Relaxed structures: Fm-3m CdF2(111) on Fm-3m LiF(100)

3 cells of CdF2(111) on 5 of LiF(100), with [10-1] along [001]; the film is strained by +4.3% and +0.4% in the plane and −2.6% along its normal. The learned potential PET-MAD placed the film on the substrate, for up to three pairs of terminations. DFT then relaxed up to 6 Å on each side of the interface, with the rest of the substrate held and the rest of the film rigid, and the same atoms of each slab alone.

The interface (18 Cd, 81 F and 45 Li atoms), relaxed in r2SCAN+rVV10:
144
Lattice="2.8046 2.8046 0 -8.4139 5.6093 0 0 0 48" pbc="T T F"
F -1.398 1.402 6.661
Li -2.803 2.803 6.743
Li 0.001 2.803 6.743
F -4.202 4.207 6.661
F -1.398 4.207 6.661
Li -5.608 5.607 6.743
Li -2.803 5.607 6.743
F -7.007 7.011 6.661
F -4.202 7.011 6.661
Li -5.608 8.412 6.743
Li -1.398 1.404 8.676
F -2.802 2.804 8.687
F 0.003 2.804 8.687
Li -4.203 4.209 8.676
Li -1.398 4.209 8.676
F -8.411 5.609 8.687
F -5.607 5.609 8.687
F -2.802 5.609 8.687
Li -7.007 7.013 8.676
Li -4.203 7.013 8.676
Li 0 0 10.676
F -1.402 1.402 10.676
F 1.402 1.402 10.676
Li -2.805 2.805 10.676
Li 0 2.805 10.676
F -4.207 4.207 10.676
F -1.402 4.207 10.676
Li -5.609 5.609 10.676
Li -2.805 5.609 10.676
F -4.207 7.012 10.676
F 0 0 12.659
Li -1.402 1.402 12.659
Li 1.402 1.402 12.659
F -2.805 2.805 12.659
F 0 2.805 12.659
Li -4.207 4.207 12.659
Li -1.402 4.207 12.659
F -5.609 5.609 12.659
F -2.805 5.609 12.659
Li -4.207 7.012 12.659
Li 0 0 14.643
F -1.402 1.402 14.643
F 1.402 1.402 14.643
Li -2.805 2.805 14.643
Li 0 2.805 14.643
F -4.207 4.207 14.643
F -1.402 4.207 14.643
Li -5.609 5.609 14.643
Li -2.805 5.609 14.643
F -4.207 7.012 14.643
F 0 0 16.626
Li -1.402 1.402 16.626
Li 1.402 1.402 16.626
F -2.805 2.805 16.626
F 0 2.805 16.626
Li -4.207 4.207 16.626
Li -1.402 4.207 16.626
F -5.609 5.609 16.626
F -2.805 5.609 16.626
Li -4.207 7.012 16.626
F -1.424 1.424 18.591
Li -2.831 2.831 18.623
Li -0.006 2.81 18.592
F -4.202 4.202 18.649
F -1.424 4.229 18.627
F -7.008 7.008 18.587
F -4.186 6.991 18.626
Li -5.591 8.395 18.59
Li -5.588 5.588 18.65
Li -2.816 5.621 18.651
Li -1.415 1.416 20.536
F -0.045 2.85 20.526
Li -6.992 6.992 20.536
F -5.595 8.4 20.501
Li -1.427 4.233 20.57
F -5.593 5.594 20.64
F -2.835 2.836 20.711
Li -4.177 6.983 20.694
Li -4.226 4.227 20.814
F -2.782 5.588 20.762
Li -0.025 0.025 22.372
F -1.361 1.362 22.399
F 1.344 1.461 22.443
Li 0.043 2.762 22.453
Li -2.702 2.704 22.717
F -4.276 7.082 22.676
Li -5.757 5.758 22.811
F -4.222 4.224 22.877
Li -2.861 5.668 22.94
F -1.237 4.045 23.062
F -6.189 6.192 24.731
F -2.64 5.45 24.847
F -1.581 1.592 24.95
Cd -0.997 3.81 25.459
Cd -4.72 4.726 25.541
Cd -0.038 0.051 25.601
F 0.651 2.167 26.245
F -3.18 3.187 26.211
F -4.155 6.964 26.322
F -1 3.811 27.733
F -4.742 4.749 27.815
F -0.099 0.111 27.875
Cd 0.537 2.278 28.539
Cd -3.192 3.199 28.516
Cd -4.126 6.94 28.563
F -1.662 1.672 29.27
F -2.556 5.366 29.26
F -6.306 6.316 29.273
F 0.513 2.301 30.807
F -3.227 3.236 30.807
F -4.162 6.976 30.807
Cd -1.664 1.674 31.547
Cd -2.599 5.413 31.547
Cd -6.339 6.348 31.547
F -0.103 0.112 32.289
F -1.038 3.852 32.289
F -4.778 4.787 32.289
F -1.669 1.678 33.831
F -2.603 5.418 33.831
F -6.343 6.353 33.831
Cd -0.106 0.115 34.572
Cd -1.041 3.855 34.572
Cd -4.781 4.79 34.572
F 0.52 2.294 35.313
F -3.22 3.228 35.313
F -4.154 6.968 35.313
F -0.132 0.142 36.843
F -1.067 3.881 36.843
F -4.807 4.816 36.843
Cd 0.49 2.324 37.589
Cd -3.249 3.259 37.589
Cd -4.184 6.999 37.589
F -1.692 1.704 38.314
F -2.626 5.443 38.314
F -6.366 6.378 38.314
F 0.465 2.352 39.856
F -3.275 3.286 39.856
F -4.21 7.026 39.856
Cd -1.718 1.733 40.609
Cd -2.653 5.473 40.609
Cd -6.392 6.408 40.609
F -0.183 0.198 41.337
F -1.118 3.937 41.337
F -4.857 4.872 41.337

The strained slab of Fm-3m CdF2(111) alone (18 Cd and 36 F atoms), relaxed in r2SCAN+rVV10:
54
Lattice="2.8046 2.8046 0 -8.4139 5.6093 0 0 0 30.24" pbc="T T F"
F -1.589 1.603 6.856
F -2.525 5.341 6.856
F -6.266 6.274 6.856
Cd -0.053 0.062 7.587
Cd -0.987 3.803 7.586
Cd -4.727 4.737 7.587
F 0.568 2.243 8.316
F -3.168 3.18 8.316
F -4.104 6.92 8.316
F -0.081 0.091 9.867
F -1.016 3.831 9.866
F -4.756 4.766 9.867
Cd 0.541 2.273 10.597
Cd -3.198 3.208 10.597
Cd -4.133 6.947 10.597
F -1.642 1.651 11.328
F -2.576 5.39 11.328
F -6.316 6.325 11.328
F 0.509 2.304 12.867
F -3.231 3.239 12.867
F -4.166 6.979 12.867
Cd -1.668 1.677 13.607
Cd -2.603 5.416 13.607
Cd -6.343 6.351 13.607
F -0.107 0.115 14.349
F -1.042 3.855 14.349
F -4.782 4.79 14.349
F -1.673 1.681 15.891
F -2.608 5.421 15.891
F -6.347 6.356 15.891
Cd -0.11 0.118 16.632
Cd -1.045 3.858 16.632
Cd -4.785 4.793 16.632
F 0.516 2.297 17.373
F -3.224 3.231 17.373
F -4.158 6.971 17.373
F -0.136 0.145 18.902
F -1.071 3.884 18.902
F -4.811 4.819 18.902
Cd 0.486 2.327 19.648
Cd -3.253 3.262 19.648
Cd -4.188 7.002 19.648
F -1.696 1.707 20.374
F -2.63 5.446 20.374
F -6.37 6.381 20.374
F 0.46 2.355 21.916
F -3.279 3.289 21.916
F -4.214 7.029 21.916
Cd -1.722 1.736 22.669
Cd -2.657 5.476 22.669
Cd -6.396 6.411 22.669
F -0.187 0.201 23.397
F -1.122 3.94 23.397
F -4.861 4.875 23.397
